Relaxed structures: Sn(100) on Ti-ended Ti2AlN(0001) (211 MAX structure)

The metal film is strained to fit the substrate, and the learned potential PET-MAD placed it. DFT then relaxed the substrate's upper half and the film's two nearest planes, with the rest of the film rigid.

The strained film alone (40 Sn atoms), relaxed in r2SCAN+rVV10:
40
Lattice="-5.9419 0 0 0 -15.4374 0 0 0 33.7535" pbc="T T F"
Sn -3.878 -14.258 19.245
Sn -0.906 -10.592 19.24
Sn -3.853 -8.085 19.246
Sn -0.909 -4.411 19.25
Sn -0.91 -13.7 19.253
Sn -3.88 -11.168 19.258
Sn -0.888 -7.496 19.261
Sn -3.881 -4.992 19.252
Sn -3.886 -1.897 19.254
Sn -0.91 -1.347 19.254
Sn -3.914 -14.373 22.191
Sn -0.943 -13.564 22.198
Sn -3.866 -11.286 22.201
Sn -0.893 -10.476 22.186
Sn -3.868 -8.196 22.193
Sn -0.9 -7.388 22.204
Sn -3.911 -5.11 22.199
Sn -0.94 -4.302 22.196
Sn -3.884 -2.024 22.199
Sn -0.914 -1.214 22.2
Sn -3.885 -14.357 25.226
Sn -0.914 -13.585 25.226
Sn -3.885 -11.269 25.226
Sn -0.914 -10.497 25.226
Sn -3.885 -8.182 25.226
Sn -0.914 -7.41 25.226
Sn -3.885 -5.094 25.226
Sn -0.914 -4.322 25.226
Sn -3.885 -2.007 25.226
Sn -0.914 -1.235 25.226
Sn -3.885 -15.128 28.16
Sn -0.914 -12.813 28.16
Sn -3.885 -12.041 28.16
Sn -0.914 -9.725 28.16
Sn -3.885 -8.954 28.16
Sn -0.914 -6.638 28.16
Sn -3.885 -5.866 28.16
Sn -0.914 -3.55 28.16
Sn -3.885 -2.779 28.16
Sn -0.914 -0.463 28.16

The substrate's slab alone (24 Al, 24 N and 48 Ti atoms), relaxed in r2SCAN+rVV10:
96
Lattice="-5.9419 0 0 0 -15.4374 0 0 0 33.7535" pbc="T T F"
Al -2.971 -13.722 5.5
Al 0 -13.722 5.5
Al -4.456 -11.149 5.5
Al -1.485 -11.149 5.5
Al -2.971 -8.576 5.5
Al 0 -8.576 5.5
Al -4.456 -6.003 5.5
Al -1.485 -6.003 5.5
Al -2.971 -3.431 5.5
Al 0 -3.431 5.5
Al -4.456 -0.858 5.5
Al -1.485 -0.858 5.5
Ti -4.456 -14.58 7.725
Ti -1.485 -14.58 7.725
Ti -2.971 -12.007 7.725
Ti 0 -12.007 7.725
Ti -4.456 -9.434 7.725
Ti -1.485 -9.434 7.725
Ti -2.971 -6.861 7.725
Ti 0 -6.861 7.725
Ti -4.456 -4.288 7.725
Ti -1.485 -4.288 7.725
Ti -2.971 -1.715 7.725
Ti 0 -1.715 7.725
N -4.456 -12.865 8.906
N -1.485 -12.865 8.906
N -2.971 -10.292 8.906
N 0 -10.292 8.906
N -4.456 -7.719 8.906
N -1.485 -7.719 8.906
N -2.971 -5.146 8.906
N 0 -5.146 8.906
N -4.456 -2.573 8.906
N -1.485 -2.573 8.906
N -2.971 0 8.906
N 0 0 8.906
Ti -2.971 -13.722 10.068
Ti 0 -13.722 10.068
Ti -4.456 -11.149 10.068
Ti -1.485 -11.149 10.068
Ti -2.971 -8.576 10.068
Ti 0 -8.576 10.068
Ti -4.456 -6.003 10.068
Ti -1.486 -6.003 10.068
Ti -2.971 -3.43 10.068
Ti 0 -3.43 10.068
Ti -4.456 -0.858 10.068
Ti -1.486 -0.858 10.068
Al -4.456 -14.58 12.303
Al -1.485 -14.58 12.303
Al -2.971 -12.007 12.303
Al 0 -12.007 12.303
Al -4.456 -9.434 12.303
Al -1.485 -9.434 12.303
Al -2.971 -6.861 12.303
Al 0 -6.861 12.303
Al -4.456 -4.288 12.303
Al -1.485 -4.288 12.303
Al -2.971 -1.715 12.303
Al 0 -1.715 12.303
Ti -2.973 -13.723 14.547
Ti -0.002 -13.723 14.547
Ti -4.458 -11.151 14.547
Ti -1.487 -11.151 14.547
Ti -2.973 -8.578 14.547
Ti -0.002 -8.578 14.547
Ti -4.458 -6.005 14.547
Ti -1.487 -6.005 14.547
Ti -2.973 -3.432 14.547
Ti -0.002 -3.432 14.547
Ti -4.458 -0.859 14.547
Ti -1.487 -0.859 14.547
N -4.459 -12.866 15.709
N -1.488 -12.866 15.709
N -2.973 -10.293 15.709
N -0.002 -10.293 15.709
N -4.459 -7.721 15.709
N -1.488 -7.721 15.709
N -2.973 -5.148 15.709
N -0.002 -5.148 15.709
N -4.459 -2.575 15.709
N -1.488 -2.575 15.709
N -2.973 -0.002 15.709
N -0.002 -0.002 15.709
Ti -4.458 -14.582 16.838
Ti -1.487 -14.582 16.838
Ti -2.973 -12.009 16.838
Ti -0.002 -12.009 16.838
Ti -4.458 -9.436 16.838
Ti -1.487 -9.436 16.838
Ti -2.973 -6.863 16.838
Ti -0.002 -6.863 16.838
Ti -4.458 -4.29 16.838
Ti -1.487 -4.29 16.838
Ti -2.973 -1.717 16.838
Ti -0.002 -1.717 16.838

The strained film alone (40 Sn atoms), relaxed in r2SCAN+rVV10:
40
Lattice="-5.9419 0 0 0 -15.4374 0 0 0 33.7535" pbc="T T F"
Sn -1.368 -13.94 19.296
Sn -4.339 -13.844 19.295
Sn -1.368 -10.853 19.296
Sn -4.339 -10.757 19.295
Sn -1.368 -7.765 19.296
Sn -4.339 -7.669 19.295
Sn -1.368 -4.678 19.296
Sn -4.339 -4.582 19.295
Sn -1.368 -1.59 19.296
Sn -4.339 -1.494 19.295
Sn -4.335 -15.268 22.021
Sn -1.364 -12.534 22.021
Sn -4.335 -12.181 22.021
Sn -1.364 -9.447 22.021
Sn -4.335 -9.093 22.021
Sn -1.364 -6.359 22.021
Sn -4.335 -6.005 22.021
Sn -1.364 -3.272 22.021
Sn -4.335 -2.918 22.021
Sn -1.364 -0.184 22.021
Sn -4.335 -14.29 25.001
Sn -1.365 -13.518 25.001
Sn -4.335 -11.202 25.001
Sn -1.365 -10.43 25.001
Sn -4.335 -8.115 25.001
Sn -1.365 -7.343 25.001
Sn -4.335 -5.027 25.001
Sn -1.365 -4.255 25.001
Sn -4.336 -1.94 25.001
Sn -1.365 -1.168 25.001
Sn -4.335 -15.062 27.935
Sn -1.365 -12.746 27.935
Sn -4.335 -11.974 27.935
Sn -1.365 -9.658 27.935
Sn -4.335 -8.887 27.935
Sn -1.365 -6.571 27.935
Sn -4.335 -5.799 27.935
Sn -1.365 -3.484 27.935
Sn -4.335 -2.712 27.935
Sn -1.365 -0.396 27.935
